Relaxed point defects in PbHfIn5ScB8O24 (R3)

Each is one defect in a periodic cell, named by the atoms that it adds and removes. Nearby atoms may have rearranged, and its site needn't be the most stable one. Unless it was free, the lattice is the bulk crystal's, which may come from another functional.

One O vacancy (B32Hf4In20O95Pb4Sc4), relaxed in r2SCAN:
159
Lattice="9.7393 0 0 -4.8697 8.4345 0 19.4787 -11.246 21.3554" pbc="T T T"
O 2.977 0.132 1.849
O 5.952 1.581 1.849
O 7.822 0.144 1.861
B 2.44 1.387 1.857
B 7.306 1.406 1.854
O 1.095 1.568 1.901
O 3.275 2.471 1.851
O 8.131 2.492 1.862
O 5.385 4.349 1.854
O 0.527 4.354 1.872
B 0.006 5.614 1.873
B 4.874 5.613 1.866
O -1.345 5.793 1.88
O 3.523 5.802 1.871
O 0.837 6.696 1.862
O 5.711 6.687 1.867
Hf 7.308 -1.403 2.997
Hf 12.174 -1.402 2.992
Hf 4.869 2.802 2.991
Hf 9.742 2.792 2.992
O 4.149 -1.18 4.365
O 9.019 -1.181 4.364
B 4.872 -0.003 4.37
O 6.254 -0.038 4.363
B 9.744 -0.005 4.372
O 11.125 -0.044 4.37
O 4.213 1.213 4.362
O 9.085 1.21 4.369
O 1.713 3.042 4.37
O 6.582 3.035 4.359
B 2.438 4.217 4.369
O 3.821 4.176 4.359
B 7.309 4.213 4.368
O 8.69 4.172 4.369
O 1.783 5.435 4.364
O 6.651 5.429 4.363
In 9.745 -2.814 5.658
In 14.612 -2.815 5.658
In 7.308 1.408 5.662
In 12.177 1.408 5.661
O 7.993 -2.603 6.919
O 12.862 -2.601 6.921
O 5.929 -1.398 6.919
B 7.308 -1.405 6.923
O 10.798 -1.398 6.921
B 12.178 -1.404 6.925
O 8.004 -0.214 6.92
O 12.873 -0.212 6.921
O 5.555 1.614 6.92
O 10.426 1.615 6.922
O 3.495 2.822 6.921
B 4.873 2.813 6.925
O 8.363 2.82 6.923
B 9.743 2.814 6.927
O 5.571 4.003 6.92
O 10.438 4.004 6.924
In 12.179 -4.212 8.235
In 17.048 -4.213 8.235
In 9.744 0.003 8.234
In 14.613 0.002 8.233
O 9.065 -4.006 9.489
O 13.934 -4.005 9.491
B 9.745 -2.806 9.496
O 11.123 -2.795 9.49
B 14.614 -2.806 9.496
O 15.993 -2.795 9.491
O 9.045 -1.618 9.49
O 13.915 -1.618 9.49
O 6.629 0.212 9.488
O 11.499 0.212 9.489
B 7.31 1.411 9.495
O 8.688 1.422 9.49
B 12.18 1.411 9.496
O 13.559 1.422 9.49
O 6.611 2.6 9.489
O 11.481 2.6 9.491
In 14.614 -5.616 10.804
In 19.485 -5.616 10.804
In 12.18 -1.398 10.805
In 17.049 -1.397 10.804
O 12.858 -5.408 12.058
O 17.731 -5.406 12.062
O 10.801 -4.196 12.059
B 12.179 -4.208 12.065
O 15.671 -4.199 12.061
B 17.049 -4.208 12.066
O 12.88 -3.02 12.06
O 17.748 -3.019 12.059
O 10.425 -1.19 12.06
O 15.294 -1.19 12.058
O 8.367 0.022 12.058
B 9.746 0.01 12.065
O 13.235 0.022 12.06
B 14.614 0.01 12.066
O 10.446 1.198 12.06
O 15.314 1.198 12.061
In 17.051 -7.015 13.375
In 21.921 -7.018 13.374
In 14.617 -2.8 13.374
In 19.482 -2.801 13.373
O 13.943 -6.811 14.622
O 18.805 -6.808 14.634
B 14.618 -5.609 14.635
O 15.998 -5.598 14.639
B 19.485 -5.609 14.638
O 20.864 -5.597 14.627
O 13.918 -4.422 14.627
O 18.786 -4.421 14.635
O 11.5 -2.589 14.625
O 16.374 -2.596 14.63
B 12.181 -1.39 14.632
O 13.559 -1.376 14.622
B 17.051 -1.394 14.635
O 18.43 -1.38 14.627
O 11.481 -0.202 14.631
O 16.349 -0.207 14.627
In 12.177 -4.197 15.94
In 9.749 0.015 15.945
In 14.614 0.015 15.947
In 17.053 -4.204 15.958
O 17.712 -8.212 17.195
O 22.591 -8.221 17.185
O 15.669 -6.971 17.209
B 17.054 -7 17.205
O 20.544 -6.981 17.193
B 21.921 -7.017 17.173
O 17.77 -5.824 17.226
O 22.642 -5.838 17.161
O 15.271 -4.01 17.209
O 20.157 -4.004 17.204
O 13.24 -2.756 17.171
B 14.618 -2.793 17.177
O 18.112 -2.77 17.191
B 19.489 -2.797 17.188
O 15.34 -1.62 17.175
O 20.202 -1.615 17.197
Sc 14.579 -5.621 18.444
Sc 19.518 -5.604 18.488
Sc 12.19 -1.384 18.458
Sc 17.055 -1.392 18.467
O 18.676 -9.518 19.704
O 20.864 -8.581 19.708
O 25.719 -8.591 19.744
B 19.506 -8.431 19.706
B 24.36 -8.411 19.721
O 23.826 -7.141 19.744
O 21.224 -5.292 19.705
B 17.016 -4.198 19.711
B 22.076 -4.222 19.707
O 21.518 -2.972 19.741
O 16.508 -2.934 19.704
O 23.531 -9.502 19.752
O 18.984 -7.158 19.762
O 16.135 -5.257 19.766
O 18.373 -4.419 19.76
Pb 24.177 -3.017 20.992
Pb 19.513 -2.819 21.141
Pb 21.912 -7.054 21.177
Pb 17.06 -7.001 21.156
